Relaxed structures from a DFT study of CHC adsorbed on Si-terminated TiSi(210) (axes b < c < a)

They can include metastable forms and reference structures, such as a clean host or a free molecule. Learned potentials proposed many of the starting structures, and made any amorphous part.

A slab (C2HSi32Ti32), relaxed in rev-vdW-DF2 with the first 36 atoms held:
67
Lattice="10.9641 0 0 -4.5495 8.8918 0 0 0 22.5" pbc="T T F"
Si -0.157 1.901 6
Si 4.657 3.206 6
Si -2.432 6.347 6
Si 2.382 7.652 6
Ti 2.087 3.151 6.142
Ti 6.984 4.295 6.142
Ti -0.188 7.597 6.142
Ti 4.709 8.741 6.142
Ti 1.447 0.019 6.636
Ti 6.344 1.162 6.636
Ti -0.828 4.465 6.636
Ti 4.069 5.608 6.636
Si 3.774 1.107 6.778
Si 8.588 2.413 6.778
Si 1.499 5.553 6.778
Si 6.313 6.859 6.778
Si 8.401 0.67 8.426
Si 2.251 1.975 8.426
Si 6.126 5.116 8.426
Si -0.024 6.421 8.426
Ti -0.319 1.92 8.568
Ti 4.578 3.064 8.568
Ti -2.594 6.366 8.568
Ti 2.303 7.51 8.568
Ti 7.73 3.234 9.062
Ti 1.663 4.377 9.062
Ti 5.455 7.68 9.062
Ti -0.612 8.823 9.062
Si 6.182 1.181 9.204
Si -0.907 4.322 9.204
Si 3.907 5.627 9.204
Si -3.182 8.768 9.204
Si -0.155 0.744 10.852
Si 3.72 3.885 10.852
Si -2.43 5.19 10.852
Si 1.445 8.331 10.852
Ti 2.175 1.819 11.032
Ti 5.955 5.143 11.035
Ti -0.106 6.267 11.041
Ti 8.23 0.707 11.079
Ti 5.321 2.002 11.508
Ti -0.756 3.145 11.513
Ti 3.031 6.426 11.491
Ti -3.023 7.577 11.506
Si 7.618 3.147 11.641
Si 1.509 4.338 11.617
Si 5.34 7.574 11.618
Si -0.759 8.791 11.62
Ti -2.535 5.123 13.346
Ti -0.223 0.618 13.389
Ti 3.583 3.926 13.352
Ti 1.279 8.364 13.361
Si 3.843 8.357 13.442
Si 1.315 2.741 13.462
Si 6.152 3.933 13.516
Si -0.973 7.172 13.527
Ti 2.926 0.83 13.755
Ti 7.838 1.895 13.801
Ti 0.677 5.285 13.763
Ti 5.587 6.366 13.78
Si 5.202 1.85 14.187
Si 2.963 6.289 14.2
Si -3.199 7.621 14.192
Si -0.941 3.341 14.289
C 9.697 1.716 14.95
C 9.082 0.499 15.038
H 4.373 8.784 15.937

A slab (C2HSi32Ti32), relaxed in rev-vdW-DF2 with the first 36 atoms held:
67
Lattice="10.9641 0 0 -4.5495 8.8918 0 0 0 22.5" pbc="T T F"
Si -0.157 1.901 6
Si 4.657 3.206 6
Si -2.432 6.347 6
Si 2.382 7.652 6
Ti 2.087 3.151 6.142
Ti 6.984 4.295 6.142
Ti -0.188 7.597 6.142
Ti 4.709 8.741 6.142
Ti 1.447 0.019 6.636
Ti 6.344 1.162 6.636
Ti -0.828 4.465 6.636
Ti 4.069 5.608 6.636
Si 3.774 1.107 6.778
Si 8.588 2.413 6.778
Si 1.499 5.553 6.778
Si 6.313 6.859 6.778
Si 8.401 0.67 8.426
Si 2.251 1.975 8.426
Si 6.126 5.116 8.426
Si -0.024 6.421 8.426
Ti -0.319 1.92 8.568
Ti 4.578 3.064 8.568
Ti -2.594 6.366 8.568
Ti 2.303 7.51 8.568
Ti 7.73 3.234 9.062
Ti 1.663 4.377 9.062
Ti 5.455 7.68 9.062
Ti -0.612 8.823 9.062
Si 6.182 1.181 9.204
Si -0.907 4.322 9.204
Si 3.907 5.627 9.204
Si -3.182 8.768 9.204
Si -0.155 0.744 10.852
Si 3.72 3.885 10.852
Si -2.43 5.19 10.852
Si 1.445 8.331 10.852
Ti 8.24 0.663 11.04
Ti 2.176 1.817 11.043
Ti 5.956 5.131 11.029
Ti -0.103 6.269 11.034
Ti -0.736 3.138 11.505
Ti 3.044 6.45 11.497
Ti -3.018 7.589 11.5
Ti 5.305 2.008 11.572
Si 7.655 3.102 11.572
Si 1.516 4.347 11.613
Si -0.754 8.789 11.634
Si 5.365 7.548 11.678
Ti -2.462 5.06 13.341
Ti -0.206 0.633 13.355
Ti 3.568 3.909 13.368
Si 6.26 3.894 13.36
Ti 1.291 8.383 13.372
Si 1.302 2.712 13.514
Si -0.981 7.17 13.528
Si 3.911 8.339 13.541
Ti 7.908 1.899 13.733
Ti 2.925 0.808 13.775
Ti 0.639 5.261 13.752
Ti 5.514 6.204 13.921
Si -0.925 3.169 14.191
Si 2.867 6.315 14.153
Si -3.237 7.604 14.179
Si 5.312 1.832 14.325
C 5 4.539 14.923
C 4.561 3.293 15.362
H 4.05 3.125 16.316

A slab (C2HSi32Ti32), relaxed in rev-vdW-DF2 with the first 36 atoms held:
67
Lattice="10.9641 0 0 -4.5495 8.8918 0 0 0 22.5" pbc="T T F"
Si -0.157 1.901 6
Si 4.657 3.206 6
Si -2.432 6.347 6
Si 2.382 7.652 6
Ti 2.087 3.151 6.142
Ti 6.984 4.295 6.142
Ti -0.188 7.597 6.142
Ti 4.709 8.741 6.142
Ti 1.447 0.019 6.636
Ti 6.344 1.162 6.636
Ti -0.828 4.465 6.636
Ti 4.069 5.608 6.636
Si 3.774 1.107 6.778
Si 8.588 2.413 6.778
Si 1.499 5.553 6.778
Si 6.313 6.859 6.778
Si 8.401 0.67 8.426
Si 2.251 1.975 8.426
Si 6.126 5.116 8.426
Si -0.024 6.421 8.426
Ti -0.319 1.92 8.568
Ti 4.578 3.064 8.568
Ti -2.594 6.366 8.568
Ti 2.303 7.51 8.568
Ti 7.73 3.234 9.062
Ti 1.663 4.377 9.062
Ti 5.455 7.68 9.062
Ti -0.612 8.823 9.062
Si 6.182 1.181 9.204
Si -0.907 4.322 9.204
Si 3.907 5.627 9.204
Si -3.182 8.768 9.204
Si -0.155 0.744 10.852
Si 3.72 3.885 10.852
Si -2.43 5.19 10.852
Si 1.445 8.331 10.852
Ti 2.176 1.821 11.045
Ti 5.957 5.132 11.029
Ti -0.105 6.268 11.033
Ti 8.217 0.68 11.088
Ti 5.319 2.003 11.5
Ti -0.755 3.144 11.511
Ti 3.042 6.446 11.495
Ti -3.012 7.592 11.511
Si 7.624 3.133 11.63
Si 1.515 4.344 11.614
Si 5.357 7.57 11.603
Si -0.744 8.796 11.632
Ti 3.579 3.928 13.345
Ti -0.186 0.618 13.351
Ti -2.474 5.09 13.353
Ti 1.356 8.387 13.422
Si 1.295 2.736 13.514
Si 6.188 3.974 13.456
Si -0.964 7.179 13.509
Si 3.959 8.365 13.532
Ti 2.857 0.799 13.749
Ti 7.861 1.897 13.811
Ti 0.659 5.262 13.753
Ti 5.58 6.365 13.757
Si 2.969 6.264 14.147
Si 5.055 1.992 14.231
Si -0.935 3.198 14.189
Si -3.217 7.605 14.2
C 6.262 0.993 15.037
C 7.344 0.18 15.124
H 3.2 8.579 16.013

A slab (C2HSi32Ti32), relaxed in rev-vdW-DF2 with the first 36 atoms held:
67
Lattice="10.9641 0 0 -4.5495 8.8918 0 0 0 22.5" pbc="T T F"
Si -0.157 1.901 6
Si 4.657 3.206 6
Si -2.432 6.347 6
Si 2.382 7.652 6
Ti 2.087 3.151 6.142
Ti 6.984 4.295 6.142
Ti -0.188 7.597 6.142
Ti 4.709 8.741 6.142
Ti 1.447 0.019 6.636
Ti 6.344 1.162 6.636
Ti -0.828 4.465 6.636
Ti 4.069 5.608 6.636
Si 3.774 1.107 6.778
Si 8.588 2.413 6.778
Si 1.499 5.553 6.778
Si 6.313 6.859 6.778
Si 8.401 0.67 8.426
Si 2.251 1.975 8.426
Si 6.126 5.116 8.426
Si -0.024 6.421 8.426
Ti -0.319 1.92 8.568
Ti 4.578 3.064 8.568
Ti -2.594 6.366 8.568
Ti 2.303 7.51 8.568
Ti 7.73 3.234 9.062
Ti 1.663 4.377 9.062
Ti 5.455 7.68 9.062
Ti -0.612 8.823 9.062
Si 6.182 1.181 9.204
Si -0.907 4.322 9.204
Si 3.907 5.627 9.204
Si -3.182 8.768 9.204
Si -0.155 0.744 10.852
Si 3.72 3.885 10.852
Si -2.43 5.19 10.852
Si 1.445 8.331 10.852
Ti 8.23 0.697 11.043
Ti 2.179 1.821 11.037
Ti 5.958 5.147 11.027
Ti -0.106 6.264 11.024
Ti 5.317 1.997 11.514
Ti -0.746 3.139 11.487
Ti 3.04 6.447 11.515
Ti -3.023 7.596 11.498
Si 7.62 3.127 11.625
Si 5.336 7.582 11.621
Si -0.755 8.788 11.613
Si 1.515 4.355 11.666
Ti -0.13 0.561 13.343
Ti 3.63 3.944 13.358
Ti -2.452 4.994 13.396
Si -0.95 7.168 13.449
Ti 1.324 8.383 13.357
Si 1.465 2.672 13.508
Si 6.157 3.94 13.462
Si 3.921 8.401 13.55
Ti 3.002 0.766 13.8
Ti 7.894 2 13.833
Ti 5.595 6.369 13.766
Ti 0.576 5.202 13.912
Si -0.779 2.909 14.071
Si 5.263 1.864 14.207
Si 2.956 6.304 14.188
Si -3.168 7.586 14.185
C -0.963 4.6 15.045
C 8.873 3.78 15.212
H 8.384 3.501 16.158
